Relaxed structures from a DFT study of these cases:
- the reaction Mo(PhEt)2 → Mo(PhEt)* + PhEt (Mo(PhEt)2 = bis(ethylbenzene)molybdenum) on amorphous Al2O3 with 7.2 OH per nm²
- the reaction O-H* + Mo(PhEt)2 → O-Mo(PhEt)(PhEt·H)* (Mo(PhEt)2 = bis(ethylbenzene)molybdenum) on amorphous Al2O3 with 7.2 OH per nm²
- bis(ethylbenzene)molybdenum adsorbed on amorphous Al2O3 with 7.2 OH per nm²

They can include metastable forms and reference structures, such as a clean host or a free molecule. Learned potentials proposed many of the starting structures, and made any amorphous part.

A slab (Al72C16H48MoO122), relaxed in r2SCAN+rVV10 with the first 104 atoms held:
259
Lattice="14.9465 0 0 -0.4733 14.8365 0 0 0 35" pbc="T T F"
H 10.179 3.767 6
H 2.469 11.185 6
H 1.038 0.044 6.198
H 8.275 7.462 6.198
H 3.041 3.541 6.731
H 10.277 10.959 6.731
O 0.355 0.411 6.761
O 10.582 3.503 6.828
O 7.592 7.829 6.761
O 2.872 10.921 6.828
H 12.92 3.476 7.071
H 5.21 10.894 7.071
O 3.419 3.941 7.52
O 10.655 11.36 7.52
H 5.532 0.909 7.611
H 12.769 8.327 7.611
O 12.959 4.206 7.703
H 6.51 6.627 7.696
O 5.249 11.624 7.703
H 13.746 14.045 7.696
O 0.908 3.279 7.923
O 9.609 5.759 7.856
O 8.144 10.697 7.923
O 1.899 13.177 7.856
O 2.869 1.349 8.008
O 5.553 1.782 8.013
O 10.106 8.767 8.008
O 12.79 9.2 8.013
O 9.796 0.95 8.106
Al 0.861 1.464 8.097
Al 9.611 2.621 8.104
O 7.967 3.343 8.13
Al 11.228 4.802 8.081
O 2.086 8.368 8.106
Al 8.097 8.882 8.097
Al 1.901 10.039 8.104
O 0.257 10.761 8.13
Al 3.518 12.22 8.081
O 6.422 5.827 8.281
O 13.659 13.245 8.281
Al 8.092 5.105 8.485
Al 0.382 12.523 8.485
Al 4.02 2.601 8.626
O 11.853 6.381 8.639
Al 11.257 10.019 8.626
O 4.143 13.8 8.639
O 14.058 1.818 8.656
O 6.348 9.236 8.656
Al 2.06 4.405 8.78
Al 10.14 7.227 8.85
Al 9.296 11.824 8.78
Al 2.43 14.646 8.85
Al 14.329 3.702 8.858
Al 6.62 11.12 8.858
O 3.364 5.818 9.201
O 10.6 13.236 9.201
Al 6.812 2.434 9.336
O 10.482 3.667 9.326
Al 14.048 9.853 9.336
O 2.772 11.086 9.326
Al 10.332 0.011 9.432
O 1.192 0.202 9.424
Al 2.622 7.429 9.432
O 8.428 7.62 9.424
O 5.396 3.583 9.509
O 0.506 5.039 9.528
Al 5.085 5.312 9.5
O 12.633 11.001 9.509
O 7.743 12.458 9.528
Al 12.322 12.73 9.5
O 2.82 3.28 9.972
O 10.057 10.698 9.972
Al 12.64 7.015 10.114
Al 4.93 14.433 10.114
O 6.635 0.832 10.174
Al 13.199 1.684 10.16
O 8.344 5.219 10.245
O 13.872 8.251 10.174
Al 5.489 9.102 10.16
O 0.634 12.638 10.245
O 11.574 0.961 10.329
O 3.864 8.38 10.329
O 13.266 3.426 10.36
O 5.556 10.844 10.36
O 3.74 0.205 10.503
O 10.977 7.623 10.503
O 8.234 2.634 10.619
O 0.524 10.052 10.619
Al 7.493 6.852 10.739
O 1.411 7.275 10.674
Al -0.216 14.27 10.739
O 8.648 14.694 10.674
Al 9.451 3.925 10.782
Al 1.741 11.344 10.782
O 5.783 6.028 10.955
O 13.02 13.446 10.955
O 13.334 5.786 11.122
O 5.624 13.205 11.122
Al 0.322 5.853 11.183
Al 7.559 13.271 11.183
O 14.385 0.993 11.252
O 6.675 8.411 11.252
Al 7.978 1.094 11.604
Al 0.268 8.512 11.604
Al 2.659 3.552 11.642
Al 9.892 10.972 11.64
Al 12.512 4.327 11.702
Al 4.803 11.745 11.701
O 10.708 4.466 11.95
O 2.998 11.882 11.952
Al 2.94 0.409 12.087
Al 11.049 0.929 12.082
Al 10.178 7.83 12.087
Al 3.343 8.34 12.085
O 1.123 4.372 12.194
O 8.618 6.938 12.214
O 8.356 11.792 12.194
O 0.909 14.351 12.212
O 3.999 4.339 12.501
O 11.236 11.761 12.492
O 9.548 1.703 12.569
O 2.821 2.098 12.577
O 0.15 6.918 12.623
O 1.842 9.121 12.57
O 10.057 9.519 12.573
O 7.382 14.338 12.622
O 12.365 2.054 12.657
Al 5.184 5.75 12.688
O 4.656 9.467 12.664
Al 12.418 13.171 12.687
O 6.628 1.693 12.763
O 13.883 9.11 12.767
Al 13.951 1.242 12.897
Al 6.249 8.66 12.899
O 3.725 6.924 13.068
O 10.962 14.347 13.059
O 11.384 7.193 13.174
O 3.664 14.601 13.182
O 6.636 4.769 13.328
O 13.884 12.188 13.32
O 12.705 4.537 13.513
O 6.23 7.069 13.532
O 4.994 11.953 13.513
O 13.467 14.486 13.53
Al 7.819 6.293 13.715
Al 0.106 13.707 13.708
Al 5.422 0.783 13.778
Al 6.644 3.108 13.83
Al 10.837 4.87 13.81
Al 12.664 8.203 13.78
Al 13.89 10.528 13.82
Al 3.133 12.293 13.805
Al 0.682 3.842 13.875
Al 7.924 11.259 13.879
O 14.491 2.505 13.968
Al 3.667 3.426 14.043
O 6.781 9.924 13.975
Al 10.912 10.848 14.034
Al 9.481 2.064 14.315
O 9.109 5.164 14.325
Al 0.345 6.877 14.328
Al 1.775 9.477 14.312
O 1.404 12.584 14.336
Al 7.58 14.299 14.326
O 5.056 2.445 14.499
Al 12.557 2.803 14.46
O 10.801 3.178 14.525
O 12.304 9.873 14.478
Al 4.847 10.214 14.463
O 3.089 10.599 14.535
H 8.696 4.268 14.667
H 0.984 11.675 14.656
O 8.069 2.922 14.794
O 2.053 3.113 14.789
O 0.112 5.204 14.81
O 0.368 10.352 14.801
O 9.305 10.543 14.78
O 7.349 12.623 14.81
O 1.315 0.035 14.937
O 9.502 0.337 14.877
O 3.949 5.077 14.909
Al 3.508 6.982 14.94
O 13.631 7.221 14.92
O 8.547 7.459 14.947
O 1.792 7.756 14.885
O 11.215 12.517 14.888
Al 10.744 14.409 14.928
O 5.915 14.634 14.917
Al 13.16 5.443 15.099
Al 5.457 12.856 15.095
O 12.32 1.105 15.168
O 4.605 8.521 15.182
O 11.387 5.761 15.339
O 3.679 13.173 15.348
Al 1.516 1.635 15.653
Al 8.786 9.061 15.662
O 13.113 3.799 15.941
H 3.991 5.019 15.88
Al 9.87 6.518 15.882
O 5.405 11.214 15.945
H 11.304 12.431 15.851
Al 2.145 13.923 15.862
H 12.714 0.973 16.038
H 5.01 8.387 16.048
H 6.213 10.818 16.335
O 3.004 0.863 16.388
H 13.911 3.411 16.353
O 10.27 8.291 16.369
O 3.598 6.656 16.694
O 10.82 14.103 16.689
O 0.312 2.174 16.784
O 7.554 9.589 16.782
H 12.735 11.17 16.806
H 3.649 1.178 17.02
H 10.916 8.633 16.999
O 9.253 5.679 17.244
H 3.108 7.205 17.304
O 1.452 13.204 17.268
H 10.343 14.692 17.275
H 1.674 12.293 17.459
H 0.226 1.726 17.626
C 12.188 10.646 17.581
H 10.505 12.033 17.637
H 8.46 5.973 17.69
H 7.809 9.668 17.703
H 13.721 9.122 17.805
C 10.93 11.12 18.042
C 12.763 9.483 18.163
H -0.279 12.853 18.978
C 10.272 10.444 19.104
C 12.091 8.815 19.224
H 12.522 14.018 19.424
H 9.334 10.835 19.489
H 9.847 13.469 19.499
H 9.697 6.782 19.605
H 8.408 7.98 19.576
H 12.54 7.939 19.679
C 10.848 9.296 19.719
Mo 12.358 11.008 19.782
C 14.049 12.542 19.814
H 11.067 0.183 19.887
C 12.832 13.216 20.084
C 9.158 7.508 20.217
C 10.01 14.195 20.298
H 0.42 10.925 20.417
C 14.443 11.451 20.626
H 9.045 14.601 20.603
C 10.109 8.556 20.797
H 8.631 6.972 21.008
C 11.99 12.815 21.153
H 9.551 9.273 21.406
H 10.832 8.073 21.46
C 10.712 13.541 21.482
C 13.62 11.041 21.7
C 12.403 11.716 21.956
H 10.034 12.83 21.963
H 10.933 14.306 22.238
H 13.913 10.201 22.319
H 11.768 11.391 22.773

A slab (Al72C16H48MoO122), relaxed in r2SCAN+rVV10 with the first 104 atoms held:
259
Lattice="14.9465 0 0 -0.4733 14.8365 0 0 0 35" pbc="T T F"
H 10.179 3.767 6
H 2.469 11.185 6
H 1.038 0.044 6.198
H 8.275 7.462 6.198
H 3.041 3.541 6.731
H 10.277 10.959 6.731
O 0.355 0.411 6.761
O 10.582 3.503 6.828
O 7.592 7.829 6.761
O 2.872 10.921 6.828
H 12.92 3.476 7.071
H 5.21 10.894 7.071
O 3.419 3.941 7.52
O 10.655 11.36 7.52
H 5.532 0.909 7.611
H 12.769 8.327 7.611
O 12.959 4.206 7.703
H 6.51 6.627 7.696
O 5.249 11.624 7.703
H 13.746 14.045 7.696
O 0.908 3.279 7.923
O 9.609 5.759 7.856
O 8.144 10.697 7.923
O 1.899 13.177 7.856
O 2.869 1.349 8.008
O 5.553 1.782 8.013
O 10.106 8.767 8.008
O 12.79 9.2 8.013
O 9.796 0.95 8.106
Al 0.861 1.464 8.097
Al 9.611 2.621 8.104
O 7.967 3.343 8.13
Al 11.228 4.802 8.081
O 2.086 8.368 8.106
Al 8.097 8.882 8.097
Al 1.901 10.039 8.104
O 0.257 10.761 8.13
Al 3.518 12.22 8.081
O 6.422 5.827 8.281
O 13.659 13.245 8.281
Al 8.092 5.105 8.485
Al 0.382 12.523 8.485
Al 4.02 2.601 8.626
O 11.853 6.381 8.639
Al 11.257 10.019 8.626
O 4.143 13.8 8.639
O 14.058 1.818 8.656
O 6.348 9.236 8.656
Al 2.06 4.405 8.78
Al 10.14 7.227 8.85
Al 9.296 11.824 8.78
Al 2.43 14.646 8.85
Al 14.329 3.702 8.858
Al 6.62 11.12 8.858
O 3.364 5.818 9.201
O 10.6 13.236 9.201
Al 6.812 2.434 9.336
O 10.482 3.667 9.326
Al 14.048 9.853 9.336
O 2.772 11.086 9.326
Al 10.332 0.011 9.432
O 1.192 0.202 9.424
Al 2.622 7.429 9.432
O 8.428 7.62 9.424
O 5.396 3.583 9.509
O 0.506 5.039 9.528
Al 5.085 5.312 9.5
O 12.633 11.001 9.509
O 7.743 12.458 9.528
Al 12.322 12.73 9.5
O 2.82 3.28 9.972
O 10.057 10.698 9.972
Al 12.64 7.015 10.114
Al 4.93 14.433 10.114
O 6.635 0.832 10.174
Al 13.199 1.684 10.16
O 8.344 5.219 10.245
O 13.872 8.251 10.174
Al 5.489 9.102 10.16
O 0.634 12.638 10.245
O 11.574 0.961 10.329
O 3.864 8.38 10.329
O 13.266 3.426 10.36
O 5.556 10.844 10.36
O 3.74 0.205 10.503
O 10.977 7.623 10.503
O 8.234 2.634 10.619
O 0.524 10.052 10.619
Al 7.493 6.852 10.739
O 1.411 7.275 10.674
Al -0.216 14.27 10.739
O 8.648 14.694 10.674
Al 9.451 3.925 10.782
Al 1.741 11.344 10.782
O 5.783 6.028 10.955
O 13.02 13.446 10.955
O 13.334 5.786 11.122
O 5.624 13.205 11.122
Al 0.322 5.853 11.183
Al 7.559 13.271 11.183
O 14.385 0.993 11.252
O 6.675 8.411 11.252
Al 7.978 1.094 11.604
Al 0.268 8.512 11.604
Al 2.666 3.551 11.645
Al 9.901 10.972 11.644
Al 12.511 4.328 11.701
Al 4.801 11.747 11.701
O 10.707 4.465 11.952
O 2.996 11.89 11.951
Al 2.939 0.409 12.087
Al 11.051 0.921 12.084
Al 10.177 7.829 12.088
Al 3.343 8.336 12.083
O 1.129 4.379 12.189
O 8.619 6.935 12.213
O 8.363 11.795 12.192
O 0.91 14.347 12.21
O 4.004 4.34 12.511
O 11.241 11.76 12.509
O 9.552 1.701 12.569
O 2.813 2.095 12.574
O 0.137 6.923 12.616
O 1.845 9.124 12.557
O 10.061 9.517 12.577
O 7.384 14.338 12.622
O 12.364 2.047 12.662
Al 5.188 5.755 12.691
O 4.653 9.463 12.667
Al 12.425 13.173 12.686
O 6.636 1.694 12.771
O 13.869 9.114 12.767
Al 13.957 1.244 12.897
Al 6.249 8.662 12.898
O 3.728 6.921 13.066
O 10.964 14.341 13.067
O 11.378 7.188 13.182
O 3.666 14.602 13.182
O 6.646 4.773 13.327
O 13.882 12.194 13.324
O 12.703 4.536 13.512
O 6.233 7.073 13.535
O 4.993 11.957 13.512
O 13.47 14.491 13.534
Al 7.821 6.296 13.718
Al 0.113 13.718 13.714
Al 5.418 0.788 13.785
Al 6.649 3.112 13.831
Al 10.842 4.875 13.809
Al 12.658 8.206 13.784
Al 13.883 10.533 13.821
Al 3.131 12.305 13.806
Al 0.687 3.844 13.865
Al 7.918 11.264 13.873
O 14.49 2.514 13.959
O 6.776 9.933 13.963
Al 3.679 3.45 14.063
Al 10.908 10.855 14.052
Al 9.487 2.06 14.312
O 9.115 5.17 14.343
Al 0.339 6.88 14.317
Al 1.781 9.478 14.299
Al 7.576 14.299 14.327
O 1.401 12.594 14.356
O 5.063 2.456 14.5
Al 12.559 2.799 14.456
O 10.8 3.182 14.533
O 12.302 9.877 14.501
Al 4.843 10.215 14.46
O 3.086 10.61 14.522
H 8.696 4.261 14.659
H 0.981 11.677 14.655
O 8.081 2.933 14.797
O 2.059 3.134 14.786
O 0.108 5.205 14.794
O 0.372 10.355 14.78
O 9.292 10.546 14.785
O 7.346 12.624 14.81
O 1.337 0.059 14.917
O 9.5 0.336 14.882
O 3.969 5.093 14.926
Al 3.495 6.986 14.942
O 13.629 7.224 14.924
O 8.564 7.465 14.934
O 1.785 7.754 14.85
O 11.187 12.505 14.926
Al 10.744 14.405 14.936
O 5.914 14.637 14.919
Al 13.169 5.439 15.1
Al 5.454 12.857 15.098
O 12.313 1.105 15.17
O 4.581 8.525 15.186
O 11.396 5.756 15.346
O 3.679 13.175 15.351
Al 1.541 1.649 15.651
Al 8.775 9.062 15.653
O 13.118 3.791 15.941
H 3.997 5.047 15.9
Al 9.877 6.53 15.869
O 5.401 11.211 15.945
H 11.211 12.443 15.898
Al 2.156 13.944 15.869
H 12.631 0.993 16.075
H 4.814 8.446 16.12
O 3.051 0.894 16.348
H 13.925 3.407 16.342
O 10.292 8.311 16.338
H 6.208 10.823 16.346
O 3.533 6.687 16.699
O 10.838 14.121 16.702
O 0.35 2.197 16.79
H 0.161 8.824 16.835
O 7.597 9.628 16.797
H 2.003 10.525 16.89
H 10.913 8.635 16.992
H 3.627 1.181 17.056
O 9.191 5.881 17.3
H 2.97 7.199 17.283
H 12.558 10.395 17.294
O 1.46 13.364 17.318
H 10.26 14.614 17.283
H 0.651 5.638 17.351
H 0.19 1.672 17.576
H 9.341 4.972 17.553
H 7.403 9.082 17.561
H 1.413 12.455 17.625
C 0.812 8.887 17.699
C 1.84 9.867 17.737
H 10.093 10.752 17.78
H 13.734 7.233 18.014
H 13.942 12.397 18.02
H 14.337 4.81 18.279
C 0.159 5.584 18.325
C 12.174 10.307 18.317
H 11.036 12.156 18.278
H 12.003 9.239 18.51
C 10.87 11.094 18.47
C 14.507 6.932 18.731
C 0.603 8.013 18.799
C 2.661 9.99 18.885
H 3.432 10.751 18.914
H 0.914 5.263 19.046
C 14.037 11.903 18.981
C 13.224 10.781 19.284
Mo 0.464 10.163 19.533
H 10.476 10.991 19.484
H 14.016 6.837 19.704
H 0.66 13.23 19.658
C 1.429 8.153 19.947
C 0.038 12.384 19.922
C 2.448 9.139 19.996
C 13.377 10.148 20.545
H 1.262 7.506 20.802
H 12.77 9.28 20.781
H 3.057 9.244 20.886
C 0.181 11.744 21.174
C 14.326 10.621 21.486
H 0.916 12.1 21.885
H 14.44 10.117 22.438

A slab (Al72C16H48MoO122), relaxed in r2SCAN+rVV10 with the first 104 atoms held:
259
Lattice="14.9465 0 0 -0.4733 14.8365 0 0 0 35" pbc="T T F"
H 10.179 3.767 6
H 2.469 11.185 6
H 1.038 0.044 6.198
H 8.275 7.462 6.198
H 3.041 3.541 6.731
H 10.277 10.959 6.731
O 0.355 0.411 6.761
O 10.582 3.503 6.828
O 7.592 7.829 6.761
O 2.872 10.921 6.828
H 12.92 3.476 7.071
H 5.21 10.894 7.071
O 3.419 3.941 7.52
O 10.655 11.36 7.52
H 5.532 0.909 7.611
H 12.769 8.327 7.611
O 12.959 4.206 7.703
H 6.51 6.627 7.696
O 5.249 11.624 7.703
H 13.746 14.045 7.696
O 0.908 3.279 7.923
O 9.609 5.759 7.856
O 8.144 10.697 7.923
O 1.899 13.177 7.856
O 2.869 1.349 8.008
O 5.553 1.782 8.013
O 10.106 8.767 8.008
O 12.79 9.2 8.013
O 9.796 0.95 8.106
Al 0.861 1.464 8.097
Al 9.611 2.621 8.104
O 7.967 3.343 8.13
Al 11.228 4.802 8.081
O 2.086 8.368 8.106
Al 8.097 8.882 8.097
Al 1.901 10.039 8.104
O 0.257 10.761 8.13
Al 3.518 12.22 8.081
O 6.422 5.827 8.281
O 13.659 13.245 8.281
Al 8.092 5.105 8.485
Al 0.382 12.523 8.485
Al 4.02 2.601 8.626
O 11.853 6.381 8.639
Al 11.257 10.019 8.626
O 4.143 13.8 8.639
O 14.058 1.818 8.656
O 6.348 9.236 8.656
Al 2.06 4.405 8.78
Al 10.14 7.227 8.85
Al 9.296 11.824 8.78
Al 2.43 14.646 8.85
Al 14.329 3.702 8.858
Al 6.62 11.12 8.858
O 3.364 5.818 9.201
O 10.6 13.236 9.201
Al 6.812 2.434 9.336
O 10.482 3.667 9.326
Al 14.048 9.853 9.336
O 2.772 11.086 9.326
Al 10.332 0.011 9.432
O 1.192 0.202 9.424
Al 2.622 7.429 9.432
O 8.428 7.62 9.424
O 5.396 3.583 9.509
O 0.506 5.039 9.528
Al 5.085 5.312 9.5
O 12.633 11.001 9.509
O 7.743 12.458 9.528
Al 12.322 12.73 9.5
O 2.82 3.28 9.972
O 10.057 10.698 9.972
Al 12.64 7.015 10.114
Al 4.93 14.433 10.114
O 6.635 0.832 10.174
Al 13.199 1.684 10.16
O 8.344 5.219 10.245
O 13.872 8.251 10.174
Al 5.489 9.102 10.16
O 0.634 12.638 10.245
O 11.574 0.961 10.329
O 3.864 8.38 10.329
O 13.266 3.426 10.36
O 5.556 10.844 10.36
O 3.74 0.205 10.503
O 10.977 7.623 10.503
O 8.234 2.634 10.619
O 0.524 10.052 10.619
Al 7.493 6.852 10.739
O 1.411 7.275 10.674
Al -0.216 14.27 10.739
O 8.648 14.694 10.674
Al 9.451 3.925 10.782
Al 1.741 11.344 10.782
O 5.783 6.028 10.955
O 13.02 13.446 10.955
O 13.334 5.786 11.122
O 5.624 13.205 11.122
Al 0.322 5.853 11.183
Al 7.559 13.271 11.183
O 14.385 0.993 11.252
O 6.675 8.411 11.252
Al 7.978 1.094 11.604
Al 0.268 8.512 11.604
Al 2.666 3.55 11.645
Al 9.901 10.972 11.644
Al 12.511 4.328 11.701
Al 4.801 11.747 11.701
O 10.707 4.465 11.953
O 2.996 11.891 11.95
Al 2.939 0.409 12.087
Al 11.051 0.921 12.084
Al 10.177 7.829 12.088
Al 3.343 8.336 12.083
O 1.129 4.379 12.189
O 8.619 6.934 12.213
O 8.364 11.795 12.193
O 0.909 14.348 12.211
O 4.004 4.339 12.51
O 11.241 11.76 12.509
O 9.552 1.701 12.569
O 2.814 2.094 12.574
O 0.137 6.923 12.616
O 1.845 9.124 12.557
O 10.061 9.517 12.577
O 7.384 14.338 12.622
O 12.364 2.047 12.662
Al 5.188 5.755 12.691
O 4.654 9.464 12.666
Al 12.425 13.173 12.686
O 6.635 1.693 12.77
O 13.869 9.114 12.766
Al 13.957 1.244 12.897
Al 6.248 8.662 12.898
O 3.73 6.921 13.065
O 10.965 14.341 13.067
O 11.379 7.189 13.182
O 3.665 14.6 13.183
O 6.646 4.772 13.326
O 13.882 12.194 13.325
O 12.703 4.536 13.512
O 6.233 7.073 13.535
O 4.994 11.959 13.512
O 13.47 14.491 13.534
Al 7.821 6.295 13.717
Al 0.113 13.717 13.715
Al 5.418 0.787 13.785
Al 6.649 3.112 13.831
Al 10.842 4.875 13.809
Al 12.658 8.207 13.784
Al 13.884 10.532 13.821
Al 3.132 12.307 13.805
Al 0.686 3.844 13.866
Al 7.918 11.264 13.873
O 14.49 2.513 13.96
O 6.776 9.933 13.962
Al 3.679 3.448 14.062
Al 10.909 10.855 14.053
Al 9.487 2.06 14.312
O 9.114 5.17 14.343
Al 0.34 6.879 14.317
Al 1.782 9.477 14.299
Al 7.576 14.299 14.326
O 1.401 12.593 14.356
O 5.063 2.455 14.5
Al 12.559 2.799 14.457
O 10.8 3.182 14.533
O 12.302 9.876 14.501
Al 4.843 10.216 14.459
O 3.086 10.611 14.519
H 8.695 4.261 14.659
H 0.983 11.677 14.654
O 8.081 2.932 14.797
O 2.059 3.133 14.786
O 0.108 5.205 14.795
O 1.787 7.752 14.848
O 0.371 10.351 14.781
O 9.292 10.545 14.785
O 7.346 12.624 14.81
O 1.337 0.056 14.921
O 9.5 0.335 14.882
O 3.97 5.091 14.924
Al 3.498 6.986 14.94
O 13.629 7.224 14.923
O 8.564 7.465 14.933
O 11.186 12.505 14.926
Al 10.744 14.405 14.936
O 5.914 14.637 14.919
Al 13.169 5.439 15.099
Al 5.455 12.857 15.099
O 12.313 1.105 15.171
O 4.581 8.527 15.184
O 11.396 5.756 15.345
O 3.679 13.175 15.352
Al 1.541 1.648 15.651
Al 8.775 9.062 15.653
O 13.118 3.793 15.943
H 4 5.048 15.898
Al 9.877 6.529 15.868
O 5.401 11.211 15.945
H 11.21 12.444 15.898
Al 2.157 13.944 15.873
H 12.623 0.995 16.078
H 4.813 8.447 16.119
O 3.052 0.894 16.349
H 13.926 3.407 16.343
O 10.291 8.309 16.338
H 6.208 10.822 16.346
O 3.545 6.686 16.697
O 10.838 14.123 16.703
O 0.349 2.194 16.791
H 0.193 8.775 16.844
O 7.597 9.627 16.796
H 1.987 10.527 16.853
H 10.914 8.633 16.991
H 3.628 1.182 17.056
H 0.795 5.597 17.336
O 9.19 5.881 17.299
H 2.987 7.198 17.286
H 12.671 10.395 17.269
O 1.463 13.361 17.323
H 10.25 14.607 17.282
H 9.333 4.97 17.549
H 0.188 1.666 17.574
H 7.4 9.08 17.559
H 1.439 12.454 17.637
C 0.868 8.852 17.689
C 1.871 9.859 17.7
H 10.204 10.77 17.706
H 13.851 7.135 18.054
H 14.028 12.391 18.075
H 14.535 4.729 18.298
C 0.334 5.527 18.324
C 12.267 10.288 18.282
H 11.146 12.148 18.271
H 12.088 9.217 18.448
C 10.966 11.082 18.427
C 14.652 6.856 18.748
C 0.717 7.968 18.79
C 2.722 10.002 18.823
H 3.472 10.784 18.832
H 1.118 5.23 19.023
C 14.114 11.867 19.021
C 13.301 10.734 19.28
H 10.544 10.954 19.426
Mo 0.539 10.114 19.531
H 14.191 6.746 19.734
H 0.727 13.176 19.756
C 1.572 8.128 19.914
C 2.564 9.143 19.937
C 0.107 12.318 19.984
C 13.443 10.061 20.521
H 12.836 9.185 20.724
H 1.449 7.475 20.771
H 3.196 9.261 20.809
C 0.238 11.64 21.218
C 14.381 10.507 21.487
H 0.962 11.976 21.95
H 14.486 9.975 22.425
